Relaxed surfaces of Mo2O5Cl2 (P-1)

Miller indices refer to the conventional cell with roughly a = 6.6 Å, b = 3.9 Å, c = 6.5 Å, alpha = 107.4°, beta = 92.6°, gamma = 90.0°. A slab's termination, or an adsorbate's site, needn't be the most stable one. Unless it was free, the lattice is the bulk crystal's, which may come from another functional.

A (001) slab (4 Cl, 4 Mo and 10 O atoms), relaxed in r2SCAN+rVV10:
18
Lattice="3.8125 0 0 -0.0212 6.5068 0 0 0 26.0776" pbc="T T F"
O 1.959 0.966 7.35
Cl 2.169 3.888 8.39
Mo 1.874 1.581 8.892
O 0.139 1.752 9.165
O 2.132 0.069 9.972
O 0.292 4.884 10.761
Mo 2.368 5.048 11.033
Cl 2.081 2.744 11.525
O 2.272 5.627 12.588
O 0.284 1.009 13.49
Cl 0.474 3.892 14.553
Mo 0.187 1.589 15.045
O 2.263 1.752 15.316
O 0.445 0.061 16.106
O 2.417 4.884 16.912
Mo 0.681 5.055 17.186
Cl 0.387 2.748 17.688
O 0.596 5.67 18.727

A (101) slab (6 Cl, 6 Mo and 15 O atoms), relaxed in r2SCAN+rVV10:
27
Lattice="3.8125 0 0 -1.704 9.0538 0 0 0 31.1111" pbc="T T F"
Cl 2.156 1.098 7.527
O 0.27 7.158 8.755
Mo 0.166 8.731 9.288
O -1.572 9.011 9.403
O 0.434 8.826 11.156
Cl 0.514 5.743 11.8
O -1.377 8.082 12.873
O 0.319 2.912 12.973
Mo 0.698 8.4 12.957
O 2.316 0.826 13.71
Mo 0.221 4.388 13.736
O 2.297 4.687 13.823
Cl 0.421 7.013 14.869
O 0.468 3.985 15.556
Cl 0.515 0.958 16.242
O 2.451 3.284 17.288
Mo 0.715 3.583 17.375
O 2.433 7.145 17.401
O 0.617 5.059 18.138
Mo -1.466 8.625 18.154
O 0.609 8.942 18.238
Cl 0.422 2.228 19.311
O -1.202 8.199 19.955
O 0.804 8.013 21.708
Mo -0.934 8.294 21.823
O 0.666 0.813 22.357
Cl -1.22 6.873 23.584

A (001) slab (6 Cl, 6 Mo and 15 O atoms), relaxed in r2SCAN+rVV10 with the first 11 atoms held:
27
Lattice="3.8125 0 0 -0.0212 6.5068 0 0 0 32.3281" pbc="T T F"
O 2.271 5.621 12.537
O 0.284 1.015 13.541
Cl 0.478 3.908 14.596
Mo 0.19 1.604 15.091
O 2.268 1.771 15.361
O 0.447 0.086 16.164
O 2.417 4.908 16.967
Mo 0.683 5.075 17.237
Cl 0.394 2.771 17.732
O 0.588 5.664 18.788
O 2.414 1.058 19.791
O 1.953 0.95 7.304
Cl 2.164 3.871 8.345
Mo 1.869 1.565 8.846
O 0.134 1.735 9.121
O 2.127 0.051 9.925
O 0.288 4.865 10.713
Mo 2.364 5.031 10.986
Cl 2.075 2.728 11.49
Cl 2.61 3.951 20.838
Mo 2.321 1.648 21.342
O 0.585 1.814 21.615
O 2.579 0.121 22.403
O 0.739 4.944 23.207
Mo 2.816 5.114 23.482
Cl 2.521 2.808 23.984
O 2.732 5.729 25.024
